Relaxed surfaces of AlSe (R3m)

Miller indices refer to the conventional cell with roughly a = 3.8 Å, c = 24.1 Å. A slab's termination, or an adsorbate's site, needn't be the most stable one. Unless it was free, the lattice is the bulk crystal's, which may come from another functional.

A (0001) slab (4 Al and 4 Se atoms), relaxed in r2SCAN+rVV10 with the first 4 atoms held:
8
Lattice="3.7466 0 0 -1.8733 3.2446 0 0 0 27.0086" pbc="T T F"
Al 1.873 1.082 10.683
Se 0 0 11.827
Se 0 2.163 15.181
Al 0 0 16.326
Se 0 0 6.96
Al 1.873 1.082 8.105
Al 0 0 18.904
Se 0 2.163 20.049

A (11-20) slab (14 Al and 14 Se atoms), relaxed in r2SCAN+rVV10:
28
Lattice="6.4892 0 0 2.1631 8.2211 0 0 0 25.1597" pbc="T T F"
Se 2.18 2.437 6.819
Se 4.385 5.791 6.827
Al 6.816 1.258 7.457
Al 2.503 6.928 7.457
Al 3.153 1.32 8.714
Al 5.333 6.929 8.719
Se 5.313 2.507 8.832
Se 7.481 5.714 8.849
Al 6.414 1.308 10.712
Se 2.105 2.412 10.689
Se 4.276 5.831 10.689
Al 2.094 6.929 10.715
Al 3.165 1.294 12.58
Se 5.333 2.449 12.58
Se 7.5 5.79 12.58
Al 5.334 6.95 12.58
Al 6.414 1.308 14.447
Al 2.094 6.929 14.445
Se 2.105 2.412 14.471
Se 4.276 5.831 14.47
Se 5.313 2.507 16.328
Se 7.481 5.714 16.31
Al 3.153 1.32 16.446
Al 5.333 6.929 16.441
Al 6.816 1.258 17.703
Al 2.503 6.928 17.703
Se 2.18 2.437 18.34
Se 4.385 5.791 18.333

A (0 1 -1 11) slab (14 Al and 14 Se atoms), relaxed in r2SCAN+rVV10 with the first 10 atoms held:
28
Lattice="3.7466 0 0 1.8733 14.4611 0 0 0 27.1472" pbc="T T F"
Al 1.873 4.166 10.976
Al 3.747 8.301 11.252
Se 3.747 14.417 12.494
Al 3.747 1.497 12.821
Se 1.873 8.062 12.809
Al 1.873 5.632 13.097
Se 1.873 11.748 14.338
Se 3.747 5.393 14.654
Al 3.747 13.289 14.665
Al 3.747 2.962 14.942
Se 3.747 8.023 6.918
Al 1.873 9.523 7.517
Al 3.747 11.901 7.496
Se 1.873 13.197 8.626
Se 1.873 5.325 8.798
Al 3.747 6.868 9.097
Al 1.873 10.969 9.647
Se 3.747 2.63 10.63
Se 3.747 10.785 11.163
Se 1.873 2.717 16.487
Se 3.747 9.105 16.547
Al 1.873 10.636 16.506
Al 1.873 0.278 16.815
Se 3.747 0.067 18.379
Al 1.873 12.088 18.599
Al 3.747 9.076 19.064
Se 1.873 7.92 19.806
Se 3.747 11.414 19.976

A (1 0 -1 10) slab (14 Al and 14 Se atoms), relaxed in r2SCAN+rVV10 with the first 12 atoms held:
28
Lattice="3.7466 0 0 0 13.5853 0 0 0 27.6125" pbc="T T F"
Se 0 3.004 10.887
Al 1.873 1.45 11.144
Al 0 10.892 11.233
Se 1.873 11.061 12.799
Se 1.873 5.587 12.85
Al 0 4.033 13.107
Al 1.873 13.475 13.196
Se 0 0.058 14.762
Se 0 8.17 14.814
Al 1.873 6.616 15.071
Al 0 2.473 15.16
Se 1.873 2.641 16.726
Se 0 11.364 6.923
Al 0 7.465 7.321
Al 1.873 9.831 7.443
Se 1.873 6.115 8.391
Se 1.873 0.397 8.915
Al 0 12.425 9.147
Al 1.873 8.295 9.51
Se 0 8.417 11.034
Al 0 9.187 17.028
Se 1.873 10.715 17.14
Al 1.873 5.065 17.152
Se 0 5.212 18.723
Al 0 7.639 19.053
Al 1.873 10.626 19.657
Se 1.873 8.25 20.459
Se 0 11.75 20.451
